Relaxed surfaces of SiP2Rb2 (Ibam)

Miller indices refer to the conventional cell with roughly a = 7.1 Å, b = 13.5 Å, c = 6.2 Å. A slab's termination, or an adsorbate's site, needn't be the most stable one. Unless it was free, the lattice is the bulk crystal's, which may come from another functional.

A (010) slab (8 P, 8 Rb and 4 Si atoms), relaxed in r2SCAN:
20
Lattice="6.1443 0 0 0 7.1794 0 0 0 26.6561" pbc="T T F"
Rb 3.072 1.311 7.92
Rb 0 5.868 7.92
P 0 2.443 8.718
P 3.072 4.737 8.718
Si 1.536 3.59 9.956
Si 4.608 3.59 9.956
P 3.072 2.444 11.183
P 0 4.735 11.183
Rb 0 1.148 11.929
Rb 3.072 6.032 11.929
Rb 3.072 2.442 14.728
Rb 0 4.737 14.728
P 0 1.146 15.473
P 3.072 6.034 15.473
Si 1.536 0 16.7
Si 4.608 0 16.7
P 3.072 1.147 17.938
P 0 6.032 17.938
Rb 0 2.278 18.736
Rb 3.072 4.901 18.736

A (110) slab (8 P, 8 Rb and 4 Si atoms), relaxed in r2SCAN:
20
Lattice="6.1443 0 0 3.0721 7.6676 0 0 0 28.3984" pbc="T T F"
Rb 6.144 0.605 8.096
P 3.072 0.543 9.451
Rb 6.144 4.757 9.846
P 3.072 6.047 10.616
Si 4.615 7.662 11.048
Si 7.673 7.662 11.048
P 6.144 1.631 11.443
Rb 3.072 2.915 12.154
P 6.144 7.097 12.635
Rb 3.072 7.062 14.12
Rb 6.144 3.967 14.278
P 3.072 3.932 15.763
Rb 3.072 0.447 16.244
P 6.144 1.731 16.956
Si 1.543 3.367 17.35
Si 4.601 3.367 17.35
P 6.144 4.981 17.782
Rb 3.072 6.272 18.553
P 3.072 2.818 18.948
Rb 6.144 2.756 20.302

A (130) slab (12 P, 12 Rb and 6 Si atoms), relaxed in r2SCAN:
30
Lattice="6.1443 0 0 3.0721 12.7232 0 0 0 29.5016" pbc="T T F"
Rb 6.144 5.612 8
P 3.072 5.893 9.317
Rb 3.072 9.165 10.473
P 6.144 7.82 10.581
Si 1.539 6.172 10.977
Si 4.605 6.172 10.977
Rb 3.072 3.028 11.262
P 6.144 4.54 11.316
Rb 6.144 11.1 11.909
P 3.072 6.452 12.638
P 3.072 11.789 13.101
Rb 6.144 7.11 13.965
P 3.072 1.024 14.226
Rb 6.144 2.515 14.178
Si 4.594 12.154 14.751
Si 7.694 12.154 14.751
Rb 3.072 9.069 15.324
P 6.144 10.56 15.275
Rb 3.072 4.474 15.536
P 3.072 12.518 16.401
P 6.144 5.132 16.864
Rb 3.072 0.484 17.592
P 3.072 7.043 18.186
Rb 6.144 8.556 18.24
Si 1.533 5.412 18.524
Si 4.612 5.412 18.524
P 3.072 3.764 18.921
Rb 6.144 2.418 19.029
P 6.144 5.691 20.185
Rb 3.072 5.972 21.502

A (100) slab (12 P, 12 Rb and 6 Si atoms), relaxed in r2SCAN:
30
Lattice="6.1443 0 0 0 13.5508 0 0 0 27.9352" pbc="T T F"
Rb 0 4.805 8.079
Rb 3.072 8.746 8.079
P 3.072 5.557 9.202
P 0 7.994 9.202
Si 1.536 6.775 10.367
Si 4.608 6.775 10.367
P 0 5.531 11.498
P 3.072 8.02 11.498
Rb 0 1.984 11.568
Rb 3.072 11.567 11.568
Rb 3.072 4.727 12.737
Rb 0 8.823 12.737
P 3.072 1.244 12.839
P 0 12.307 12.839
Si 1.536 0 13.968
Si 4.608 0 13.968
P 0 1.244 15.097
P 3.072 12.307 15.097
Rb 0 4.727 15.198
Rb 3.072 8.823 15.198
Rb 3.072 1.984 16.367
P 3.072 5.531 16.437
P 0 8.02 16.437
Rb 0 11.567 16.367
Si 1.536 6.775 17.568
Si 4.608 6.775 17.568
P 0 5.557 18.733
P 3.072 7.994 18.733
Rb 3.072 4.805 19.856
Rb 0 8.746 19.856
